Relaxed surfaces of NaCsSr6Nb16O32 (Pm)

Miller indices refer to the conventional cell with roughly a = 5.1 Å, b = 5.9 Å, c = 25.9 Å, beta = 89.3°. A slab's termination, or an adsorbate's site, needn't be the most stable one. Unless it was free, the lattice is the bulk crystal's, which may come from another functional.

A (120) slab (4 Cs, 4 Na, 64 Nb, 128 O and 24 Sr atoms), relaxed in r2SCAN with the first 80 atoms held:
224
Lattice="11.7882 0 0 -0.2809 25.9138 0 0 0 28.1333" pbc="T T F"
Sr 3.827 6.351 12.152
Cs 9.567 12.923 12.2
Sr 3.542 19.72 12.233
Sr 9.438 25.895 12.194
Nb 3.643 3.123 12.279
Nb 0.684 3.157 12.286
Nb 6.577 3.157 12.286
Nb 9.537 3.192 12.278
Nb 3.352 16.513 12.363
Nb 0.389 16.562 12.372
Nb 6.283 16.562 12.372
Nb 9.243 16.569 12.365
Nb 5.216 9.427 13.044
Nb 8.156 9.445 13.037
Nb 11.1 9.427 13.027
Nb 2.236 9.414 13.052
Nb 1.972 22.78 13.121
Nb 4.932 22.815 13.113
Nb 7.866 22.85 13.12
Nb 10.826 22.815 13.113
Sr 2.071 0.079 13.205
Sr 7.965 6.252 13.167
Sr 7.684 19.629 13.246
Na 1.77 13.616 13.295
O 3.631 4.484 13.949
O 0.789 8.149 13.895
O 3.729 8.103 13.92
O 9.605 8.103 13.89
O 6.685 8.166 13.894
O 3.717 10.627 13.864
O 6.68 10.648 13.881
O 9.634 10.627 13.905
O 0.785 10.651 13.882
O 3.432 24.14 13.941
O 3.657 1.847 14.01
O 9.525 1.847 13.966
O 0.683 1.867 13.996
O 6.581 1.907 13.994
O 0.686 4.425 13.978
O 6.578 4.464 13.979
O 9.551 4.484 13.994
O 3.342 17.881 14.03
O 0.511 21.522 13.972
O 3.458 21.503 14.002
O 9.326 21.502 13.957
O 6.403 21.562 13.973
O 0.509 24.08 13.958
O 6.406 24.12 13.956
O 9.352 24.14 13.986
O 0.419 15.307 14.064
O 3.327 15.318 14.081
O 9.226 15.319 14.09
O 6.304 15.387 14.069
O 0.393 17.816 14.064
O 6.28 17.865 14.068
O 9.264 17.881 14.078
Sr 5.298 -0.003 14.746
Sr 11.195 6.367 14.705
Nb 11.011 3.139 14.831
Nb 2.157 3.172 14.838
Nb 5.117 3.208 14.831
Nb 8.052 3.172 14.838
Cs 5.147 12.939 14.753
Sr 10.91 19.736 14.786
Nb 10.72 16.529 14.916
Nb 1.863 16.578 14.924
Nb 4.822 16.585 14.917
Nb 7.757 16.578 14.925
Nb 0.796 9.443 15.597
Nb 6.68 9.443 15.58
Nb 9.604 9.429 15.604
Nb 3.736 9.461 15.589
Sr 3.545 6.268 15.719
Nb 0.512 22.831 15.666
Nb 6.406 22.831 15.666
Nb 9.34 22.796 15.673
Nb 3.446 22.866 15.673
Sr 9.44 0.095 15.758
Na 9.138 13.632 15.847
Sr 3.264 19.645 15.798
Na 10.655 13.699 8.487
O 3.36 16.022 8.793
O 11.114 9.305 9.132
O 9.269 15.237 9.105
O 0.434 17.693 9.077
O 6.338 17.724 9.084
O 9.632 21.401 9.126
O 0.415 15.128 9.169
O 6.305 15.159 9.224
O 9.286 17.882 9.196
Sr 7.702 19.676 9.376
Cs 2.973 13.091 9.507
Nb 1.707 16.449 9.811
Nb 5.023 16.464 9.772
Nb 7.858 16.464 9.844
Nb 10.679 16.475 9.858
Sr 11.207 19.625 9.954
Nb 9.657 9.341 10.526
Nb 0.752 9.463 10.516
Nb 9.234 22.598 10.523
Nb 6.692 9.39 10.582
Nb 3.709 9.461 10.576
Nb 3.48 22.849 10.647
Sr 6.422 0.216 10.686
Sr 0.503 6.079 10.657
Nb 6.356 22.746 10.684
Nb 0.586 22.84 10.714
Na 6.378 13.607 10.905
O 10.767 24.019 11.148
O 2.209 8.089 11.185
O 8.169 10.64 11.198
O 5.22 10.706 11.228
O 8.165 8.134 11.34
O 5.197 8.155 11.263
O 2.234 10.693 11.297
O 11.087 10.688 11.315
O 2.015 21.511 11.346
O 7.839 24.122 11.252
O 11.128 8.072 11.373
O 1.931 17.782 11.431
O 4.789 17.767 11.432
O 4.926 21.476 11.387
O 4.927 24.136 11.404
O 1.889 15.25 11.515
O 4.823 15.258 11.481
O 10.725 17.82 11.518
O 7.758 17.857 11.49
O 7.834 21.415 11.468
O 10.944 21.51 11.476
O 1.977 24.085 11.455
O 5.117 1.847 11.6
O 8.046 1.787 11.58
O 2.151 1.92 11.608
O 10.987 1.924 11.598
O 5.091 4.378 11.582
O 8.045 4.378 11.59
O 2.145 4.513 11.559
O 11.006 4.453 11.582
O 7.782 15.304 11.565
O 10.708 15.344 11.56
O 11.083 8.119 16.443
O 2.259 8.171 16.387
O 5.092 1.862 16.543
O 8.037 1.889 16.549
O 2.149 4.476 16.538
O 10.984 4.492 16.51
O 5.24 8.125 16.458
O 8.084 8.204 16.488
O 11.123 10.643 16.452
O 2.244 10.654 16.463
O 8.088 10.685 16.52
O 10.718 17.989 16.528
O 4.922 21.521 16.514
O 10.826 21.534 16.532
O 1.989 21.585 16.51
O 7.86 21.556 16.509
O 4.923 24.139 16.541
O 7.884 24.069 16.505
O 10.808 24.126 16.505
O 2.138 1.932 16.571
O 11.012 1.873 16.577
O 5.123 4.492 16.572
O 8.016 4.451 16.571
O 5.29 10.616 16.589
O 4.794 15.334 16.636
O 1.98 24.108 16.552
O 7.816 15.292 16.658
O 10.695 15.279 16.675
O 1.863 15.374 16.672
O 7.792 17.841 16.726
O 1.838 17.897 16.698
O 4.856 17.922 16.775
Nb 6.571 3.146 17.369
Nb 0.683 3.235 17.367
Nb 3.616 3.19 17.397
Nb 9.501 3.183 17.395
Nb 6.31 16.489 17.38
Nb 0.374 16.627 17.418
Nb 3.337 16.571 17.392
Nb 9.274 16.608 17.438
Sr 6.533 19.812 17.444
Sr 0.569 25.909 17.531
Sr 6.777 6.502 17.625
Cs 0.741 12.955 17.885
Nb 2.172 9.375 18.099
Nb 11.191 9.448 18.133
Nb 4.907 9.514 18.223
Nb 8.451 9.636 18.21
Nb 1.909 22.78 18.201
Nb 4.991 22.803 18.188
Nb 7.904 22.838 18.208
Nb 10.817 22.849 18.223
Sr 10.869 6.285 18.26
Sr 4.917 0.005 18.41
Sr 10.847 19.667 18.541
O 0.794 7.945 18.795
O 3.716 8.049 18.795
O 9.628 8.22 18.835
O 10.734 17.013 18.809
O 6.687 8.937 18.867
O 9.723 10.788 18.87
O 0.517 21.515 18.864
O 9.365 21.539 18.882
O 6.363 21.613 18.947
O 9.334 24.115 18.93
O 6.419 24.222 18.94
O 0.812 10.492 18.998
O 3.663 10.623 18.965
O 3.479 23.874 19.039
O 0.511 24.049 18.958
O 0.651 1.923 19.075
O 9.49 1.878 19.112
O 3.598 4.494 19.117
O 6.545 4.481 19.082
O 9.502 4.48 19.143
O 6.578 1.815 19.236
O 3.61 1.895 19.15
O 0.691 4.549 19.223
Sr 2.377 6.472 19.805
Sr 8.03 25.785 19.821
Nb 2.128 3.155 19.857
Nb 5.1 3.223 19.858
Nb 8.014 3.219 19.853
Nb 10.986 3.157 19.853

A (122) slab (5 Cs, 5 Na, 80 Nb, 160 O and 30 Sr atoms), relaxed in r2SCAN with the first 140 atoms held:
280
Lattice="11.7882 0 0 -3.2288 26.3805 0 0 0 31.4436" pbc="T T F"
Nb 2.157 1.711 12.698
Nb 5.117 1.747 12.697
Nb 8.052 1.711 12.698
Nb 11.011 1.679 12.684
O 9.605 6.731 12.722
O 0.789 6.775 12.736
O 6.685 6.792 12.738
O 3.729 6.726 12.751
Nb 0.389 15.324 12.869
Nb 3.352 15.278 12.851
Nb 6.283 15.324 12.869
Nb 9.243 15.332 12.863
O 1.958 20.343 12.873
O 7.878 20.334 12.918
O -0.965 20.398 12.901
O 4.931 20.359 12.892
Sr 6.211 24.894 13.005
Sr -0.593 4.871 13.185
O 0.785 9.233 13.207
O 3.717 9.213 13.184
O 6.68 9.231 13.206
O 9.634 9.205 13.225
Na 1.77 12.255 13.205
Sr 3.542 18.45 13.344
O -0.962 22.911 13.378
O 1.984 22.926 13.412
O 4.929 22.872 13.372
O 7.852 22.934 13.368
O 5.105 0.101 14.093
O 8.051 0.115 14.126
O 11.025 0.092 14.137
O 2.16 0.155 14.132
Sr 3.545 4.578 14.161
O 0.419 13.766 14.287
O 3.327 13.774 14.305
O 6.304 13.843 14.307
O 9.226 13.772 14.314
Sr 7.684 18.164 14.32
Cs 5.147 11.309 14.504
Sr -2.35 24.516 14.5
O 8.054 2.628 14.604
O 2.158 2.666 14.612
O 5.131 2.683 14.631
O 10.999 2.691 14.587
Nb 6.68 7.719 14.639
Nb 0.796 7.716 14.655
Nb 3.736 7.735 14.652
Nb 9.604 7.701 14.66
O 0.393 16.227 14.772
O 3.342 16.298 14.751
O 6.28 16.275 14.785
O 9.264 16.289 14.798
Nb -0.962 21.316 14.806
Nb 1.972 21.28 14.807
Nb 4.932 21.316 14.807
Nb 7.866 21.349 14.82
Nb 3.631 1.233 15.205
Nb 6.591 1.201 15.192
Nb 9.525 1.233 15.205
Nb 0.697 1.269 15.205
O 2.265 6.314 15.245
O 5.185 6.253 15.229
O 8.157 6.297 15.243
O -0.691 6.248 15.258
Nb -1.068 14.8 15.358
Nb 1.863 14.846 15.376
Nb 7.757 14.846 15.377
Nb 4.822 14.854 15.371
O 0.511 19.881 15.399
O 3.458 19.856 15.425
O 6.403 19.92 15.408
O 9.326 19.865 15.381
Sr 1.791 24.416 15.512
Sr 6.775 4.393 15.693
O -0.703 8.734 15.692
O 5.214 8.727 15.732
O 2.26 8.752 15.713
O 8.153 8.755 15.714
Na 9.138 11.777 15.712
Sr -0.878 17.971 15.852
O -2.436 22.447 15.919
O 0.509 22.394 15.88
O 6.406 22.433 15.886
O 3.432 22.456 15.875
O -2.544 26.003 16.6
O 0.402 26.017 16.633
O 3.376 25.994 16.644
O 6.3 26.057 16.639
Sr 10.913 4.099 16.669
O -1.093 13.296 16.813
O 4.806 13.294 16.821
O 7.787 13.287 16.794
O 1.884 13.365 16.814
Sr 3.264 17.686 16.827
Cs 0.726 10.831 17.011
Sr 5.018 24.038 17.008
O 0.711 2.205 17.138
O 3.634 2.15 17.111
O 6.579 2.213 17.094
O 9.526 2.187 17.12
Nb 2.26 7.241 17.146
Nb 5.184 7.223 17.168
Nb 8.164 7.238 17.163
Nb -0.684 7.257 17.159
O 7.761 15.749 17.279
O -1.078 15.82 17.258
O 1.86 15.797 17.292
O 4.844 15.811 17.306
Nb -2.448 20.802 17.314
Nb 0.512 20.838 17.314
Nb 6.406 20.838 17.314
Nb 3.446 20.87 17.327
Nb 2.171 0.722 17.699
Nb 5.105 0.754 17.712
Nb 8.065 0.791 17.712
Nb 10.999 0.754 17.713
O 0.765 5.775 17.736
O 3.737 5.819 17.75
O 6.677 5.769 17.766
O 9.633 5.836 17.753
Nb 6.3 14.322 17.866
Nb 0.402 14.376 17.878
Nb 3.337 14.368 17.884
Nb 9.231 14.368 17.884
O -0.962 19.378 17.932
O 1.983 19.442 17.915
O 4.906 19.386 17.888
O 7.879 19.403 17.906
Sr -2.63 23.938 18.019
Sr 2.355 3.915 18.2
O 0.794 8.248 18.239
O 3.733 8.276 18.222
O 6.665 8.256 18.199
O 9.628 8.274 18.22
Na 4.718 11.299 18.219
Sr 6.49 17.493 18.359
O 7.877 21.915 18.387
O -0.988 21.978 18.382
O 1.985 21.955 18.393
O 4.932 21.969 18.426
Na -1.035 13.604 8.141
Sr 4.638 18.933 9.336
O 0.368 14.611 9.435
O 9.253 14.56 9.436
O 3.386 14.698 9.429
O 6.241 14.713 9.407
Na 4.796 12.986 9.833
O 9.203 17.018 9.825
O 0.4 17.02 9.854
O 3.332 17.149 9.876
O 6.28 17.238 9.871
Nb -0.952 22.207 9.888
Nb 1.969 22.207 9.885
Nb 4.949 22.279 9.909
Nb 7.861 22.28 9.909
Nb -1.091 15.721 10.309
Nb 1.883 15.677 10.284
Nb 7.748 15.661 10.281
Nb 4.812 15.801 10.347
O 6.381 20.792 10.258
O -2.444 20.845 10.354
O 3.474 20.824 10.374
O 0.521 20.851 10.424
Sr -1.233 25.513 10.589
Sr 8.013 18.82 10.781
O 3.45 23.37 10.829
O 0.485 23.458 10.76
O 6.412 23.34 10.922
O -2.417 23.386 10.858
Cs 9.192 11.926 11.515
Sr 0.341 18.619 11.569
O 3.627 0.511 11.732
Sr 7.888 4.877 11.721
O 0.692 0.555 11.774
O 9.518 0.63 11.792
O 6.577 0.664 11.759
O 1.86 14.24 11.819
O -1.079 14.286 11.825
O 4.831 14.254 11.781
O 7.752 14.288 11.811
Sr 2.112 25.064 11.968
O 0.671 3.041 12.238
O 9.513 3.181 12.245
Nb 5.188 8.123 12.242
Nb -0.685 8.175 12.247
Nb 8.159 8.195 12.249
O -1.076 16.725 12.237
O 1.882 16.726 12.245
O 7.767 16.758 12.228
O 3.626 3.044 12.253
O 6.582 3.13 12.271
Nb 2.258 8.126 12.253
O 4.807 16.7 12.261
Nb 6.395 21.734 12.324
Nb -2.433 21.792 12.307
Nb 0.499 21.826 12.342
Nb 3.457 21.785 12.305
O 4.816 25.538 19.129
Sr 6.571 3.642 19.198
O -1.053 25.55 19.182
O 1.854 25.605 19.184
O 7.767 25.554 19.157
O 0.385 12.812 19.339
O 3.374 12.759 19.367
O 6.261 12.762 19.401
O 9.245 12.837 19.385
Sr -1.194 17.273 19.375
O 5.111 1.726 19.614
O 8.079 1.71 19.647
O 10.977 1.668 19.632
O 2.141 1.752 19.611
Nb 0.748 6.685 19.59
Nb 9.661 6.661 19.581
Nb 3.727 6.76 19.669
Nb 6.698 6.764 19.675
O 6.283 15.292 19.785
Nb 1.991 20.341 19.805
Nb 4.934 20.308 19.822
Nb -0.965 20.389 19.841
Nb 7.88 20.365 19.81
Sr 0.585 23.491 19.759
O 11.118 5.21 19.9
Cs 8.094 10.249 19.878
O 3.314 15.268 19.898
O 9.244 15.299 19.876
O 0.434 15.327 19.979
Nb 0.67 0.3 20.223
Nb 6.568 0.3 20.221
Nb 9.528 0.256 20.191
Nb 3.631 0.368 20.208
O 2.233 5.299 20.246
O 8.196 5.271 20.228
O 3.455 18.921 20.233
O 5.216 5.378 20.256
Nb 1.86 13.819 20.29
Nb -1.068 13.88 20.312
Nb 4.83 13.916 20.306
Nb 7.752 13.934 20.291
O 0.519 18.87 20.266
O 6.421 19.014 20.264
O 9.358 19.045 20.302
Sr 4.683 23.386 20.56
O 5.201 7.823 20.719
O -2.433 21.539 20.736
O 2.15 7.716 20.784
O 8.303 7.675 20.789
O 0.526 21.385 20.782
O 3.458 21.396 20.756
O 6.41 21.557 20.784
O -0.687 7.567 20.873
Sr 2.132 17.192 20.851
Sr 9.821 3.536 21.013
O 0.375 25.153 21.645
Sr 1.921 3.326 21.724
O -2.566 25.099 21.703
O 3.337 25.1 21.703
O 6.311 25.009 21.772
Sr 8.033 22.957 21.904
O 9.503 1.249 22.107
Nb 5.214 6.336 22.145
O 0.66 1.278 22.167
O 6.557 1.274 22.152
O 3.633 1.34 22.255
Nb 2.386 6.447 22.303
Nb 8.02 6.454 22.332
Cs 2.992 10.008 22.485
O 3.707 4.845 22.622
O 6.709 4.928 22.622
O 0.737 5.292 22.577
O 9.752 5.358 22.562
Nb -1.073 26.239 22.636
Nb 1.85 26.22 22.629
Nb 4.822 26.265 22.643
Nb 7.744 26.276 22.647
Nb -0.683 6.88 22.676
Sr 5.346 3.164 23.126
O 3.776 7.34 23.222
O 6.645 7.378 23.188
O 0.933 7.688 23.23
O 9.582 7.693 23.296

A (12-2) slab (5 Cs, 5 Na, 80 Nb, 160 O and 30 Sr atoms), relaxed in r2SCAN with the first 120 atoms held:
280
Lattice="11.7882 0 0 2.667 26.4432 0 0 0 30.0132" pbc="T T F"
O 6.29 19.804 12.544
O 2.158 6.121 12.583
O 5.131 6.144 12.594
O 8.054 6.083 12.59
O 10.999 6.135 12.55
Na 4.718 15.477 12.646
O 3.341 19.747 12.59
O 9.228 19.796 12.584
O 12.212 19.813 12.591
Sr 9.44 1.669 12.671
Sr 6.775 8.129 12.928
Sr 13.858 21.77 12.928
O 2.16 3.615 13.091
O 5.105 3.55 13.075
O 8.051 3.576 13.101
O 11.025 3.559 13.119
O 3.367 17.285 13.075
O 6.275 17.299 13.089
O 12.174 17.301 13.097
O 9.252 17.364 13.064
Nb 2.26 11.315 13.193
Nb 5.184 11.307 13.219
Nb 8.164 11.318 13.209
Nb 11.104 11.334 13.199
Nb 12.288 24.943 13.208
Nb 3.46 24.976 13.194
Nb 6.394 25.012 13.194
Nb 9.354 24.976 13.193
Nb 3.631 5.02 13.676
Nb 6.591 4.985 13.675
Nb 9.525 5.02 13.675
Nb 0.697 5.053 13.661
Nb 13.668 18.648 13.674
Nb 4.811 18.698 13.673
Nb 7.77 18.703 13.665
Nb 10.705 18.698 13.674
O 13.748 26.436 13.75
O 5.213 0.002 13.794
O 3.733 12.681 13.795
O 6.665 12.654 13.782
O 9.628 12.678 13.795
O 12.582 12.662 13.822
O 4.933 26.42 13.768
O 10.825 26.381 13.778
Sr 10.913 8.227 13.942
Sr 6.212 21.876 13.939
Sr 0.878 1.887 14.198
Cs 8.095 15.094 14.208
O 3.737 10.229 14.291
O 6.677 10.188 14.324
O 9.633 10.245 14.287
O 12.553 10.182 14.295
O 4.931 23.913 14.279
O 7.854 23.851 14.275
O 10.827 23.873 14.286
O 13.774 23.86 14.319
O 13.658 20.312 15.046
O 3.634 6.591 15.091
O 6.579 6.643 15.051
O 9.526 6.629 15.085
O 0.711 6.652 15.095
Na 12.086 15.985 15.148
O 4.807 20.304 15.086
O 7.792 20.322 15.093
O 10.709 20.255 15.091
Sr 5.019 2.178 15.172
Sr 2.355 8.637 15.429
Sr 9.438 22.278 15.429
O 0.685 4.059 15.577
O 3.631 4.085 15.602
O 6.605 4.067 15.621
O 9.529 4.123 15.592
O 1.855 17.808 15.59
O 7.754 17.809 15.599
O 10.735 17.793 15.576
O 4.832 17.873 15.565
Nb 3.743 11.827 15.711
Nb 6.684 11.843 15.7
Nb 9.628 11.823 15.694
Nb 12.552 11.815 15.721
Nb 4.933 25.485 15.695
Nb 7.868 25.452 15.709
Nb 10.828 25.485 15.695
Nb 13.762 25.52 15.695
Nb 2.171 5.493 16.176
Nb 5.105 5.528 16.177
Nb 10.999 5.528 16.177
Nb 8.065 5.561 16.163
Nb 3.35 19.211 16.166
Nb 6.285 19.206 16.175
Nb 9.248 19.157 16.176
Nb 12.179 19.206 16.175
O 3.738 0.446 16.279
O 0.793 0.511 16.295
O 6.661 0.502 16.251
O 9.634 0.485 16.27
O 2.245 13.162 16.283
O 5.208 13.187 16.296
O 8.162 13.17 16.323
O 11.101 13.189 16.296
Sr 6.493 8.736 16.444
Sr 13.58 22.384 16.44
Sr 8.246 2.395 16.699
Cs 3.674 15.603 16.709
O 2.257 10.697 16.825
O 8.133 10.691 16.796
O 11.105 10.737 16.792
O 5.213 10.754 16.788
O 3.434 24.36 16.777
O 6.407 24.382 16.787
O 9.354 24.369 16.821
O 12.299 24.421 16.781
O 9.238 20.821 17.547
O 5.106 7.138 17.586
O 11.002 7.1 17.592
O 2.159 7.152 17.553
O 8.079 7.16 17.597
O 3.372 20.83 17.594
O 6.289 20.763 17.593
O 12.175 20.813 17.587
Nb 2.255 10.41 8.299
Nb 5.208 10.407 8.282
Nb 11.086 10.437 8.275
Nb 8.171 10.477 8.259
O 12.575 11.728 8.733
O 3.741 11.75 8.689
O 6.662 11.771 8.716
O 9.637 11.761 8.782
Sr 7.905 7.115 9.093
O 9.598 9.183 9.091
O 6.712 9.267 9.114
Cs 5.094 14.419 9.08
O 3.74 9.291 9.206
O 12.563 9.253 9.151
Sr 2.005 1.325 10.179
O 0.685 5.549 10.231
O 3.617 5.529 10.2
O 6.576 5.689 10.248
O 9.523 5.71 10.201
O 7.716 19.179 10.221
O 10.688 19.211 10.241
O 4.901 19.168 10.259
O 13.652 19.298 10.302
Sr 6.271 21.043 10.311
Sr 11.251 7.549 10.383
Na 9.212 14.896 10.586
O 1.89 16.896 10.644
O 3.621 3.023 10.744
O 6.571 3.198 10.705
O 9.51 3.168 10.745
Nb 9.614 10.837 10.726
Nb 12.58 10.834 10.713
Nb 3.74 10.885 10.707
Nb 6.683 10.866 10.704
O 7.786 16.709 10.684
O 10.678 16.783 10.728
O 0.688 3.077 10.772
O 4.814 16.749 10.765
Nb 4.94 24.449 10.778
Nb 7.861 24.464 10.771
Nb 13.781 24.545 10.779
Nb 10.814 24.571 10.778
Nb 6.331 17.987 11.134
Nb 9.24 18.112 11.121
Nb 3.283 18.196 11.09
Nb 12.204 18.158 11.119
O 6.373 25.951 11.123
Nb 2.151 4.496 11.188
Nb 5.107 4.546 11.152
Nb 8.05 4.521 11.184
Nb 10.998 4.468 11.173
Sr 3.558 7.655 11.19
O 9.339 25.907 11.25
O 2.258 12.185 11.293
O 5.213 12.209 11.303
O 8.167 12.217 11.297
O 11.087 12.172 11.281
Sr 10.638 21.244 11.334
O 3.473 25.914 11.251
O 12.307 25.915 11.321
Sr 5.325 1.441 11.654
O 2.276 9.744 11.734
O 5.196 9.702 11.739
O 8.153 9.733 11.742
Cs 12.599 14.611 11.704
O 12.281 23.326 11.674
O 3.463 23.36 11.723
O 9.356 23.378 11.707
O 11.095 9.689 11.781
O 6.403 23.294 11.818
Sr 0.655 2.669 17.708
Na 7.652 16.358 17.786
Sr 5.013 22.805 17.972
O 2.191 4.601 18.133
O 8.052 4.581 18.088
O 11.006 4.599 18.098
O 5.096 4.653 18.113
O 3.339 18.313 18.093
O 6.307 18.288 18.072
O 9.237 18.302 18.093
O 12.187 18.351 18.08
Sr 9.716 9.278 18.164
Nb 2.265 12.411 18.229
Nb 5.191 12.41 18.217
Nb 11.145 12.471 18.242
Nb 3.452 25.949 18.205
Nb 6.41 25.993 18.185
Nb 9.341 26.029 18.183
Nb 12.303 25.996 18.181
Nb 8.128 12.504 18.266
Nb 3.641 6.086 18.64
O 6.675 13.767 18.628
O 9.617 13.795 18.57
Nb 7.764 19.678 18.641
Nb 13.66 19.694 18.647
Nb 0.682 6.037 18.672
Nb 6.578 6.047 18.672
Nb 9.54 5.993 18.652
O 12.589 13.747 18.655
Nb 4.832 19.667 18.674
Nb 10.718 19.704 18.65
O 11.121 0.927 18.77
O 2.262 0.984 18.77
O 5.197 0.953 18.801
O 8.162 0.998 18.786
O 3.739 13.651 18.768
Sr 2.024 9.336 18.946
O 12.576 11.324 19.137
O 9.624 11.42 19.133
Sr 9.161 22.94 19.063
O 3.742 11.152 19.179
O 6.665 11.34 19.187
O 7.87 24.927 19.223
O 10.833 24.873 19.239
O 4.938 24.875 19.296
O 13.751 24.892 19.26
Sr 3.865 2.9 19.486
Cs 11.076 16.024 19.665
Na 3.478 17.017 19.986
O 9.518 7.615 20.061
O 12.474 7.647 20.124
O 6.568 7.668 20.104
O 4.84 21.327 20.121
Sr 7.938 3.116 20.232
O 3.656 7.742 20.189
O 7.75 21.297 20.217
Sr 5.383 9.824 20.292
O 10.744 21.339 20.263
O 13.667 21.284 20.258
Sr 12.383 23.403 20.544
O 0.669 5.103 20.628
O 3.623 5.142 20.574
O 6.582 5.126 20.636
O 1.916 18.718 20.584
O 7.781 18.781 20.583
O 10.707 18.775 20.595
Nb 11.116 0.04 20.689
Nb 2.273 0.055 20.711
O 9.553 5.068 20.736
O 4.799 18.771 20.663
Nb 7.895 26.389 20.743
Nb 10.806 26.434 20.731
O 6.687 1.334 21.148
O 9.657 1.523 21.146
Nb 2.168 6.506 21.086
Nb 5.097 6.507 21.083
Nb 8.066 6.559 21.071
Nb 10.987 6.559 21.07
Nb 12.212 20.048 21.101
Nb 3.326 20.14 21.101
Nb 6.332 20.113 21.077
Nb 9.229 20.102 21.103
O 3.754 1.32 21.208
O 0.782 1.428 21.164
O 9.385 25.293 21.52
Sr 4.937 23.5 21.638
O 3.472 25.347 21.597
O 6.36 25.298 21.588
O 12.334 25.438 21.649
Sr 11.273 3.219 21.7
